Relaxed crystal structures

TaNb2C3 (Immm), relaxed in r2SCAN:
{"group": "Immm", "cell": {"a": 3.164, "b": 4.474, "c": 9.5}, "sites": [["Ta", "2a", 0, 0, 0], ["Nb", "4i", 0, 0, 0.3316], ["C", "2d", 0.5, 0, 0.5], ["C", "4j", 0.5, 0, 0.1638]]}
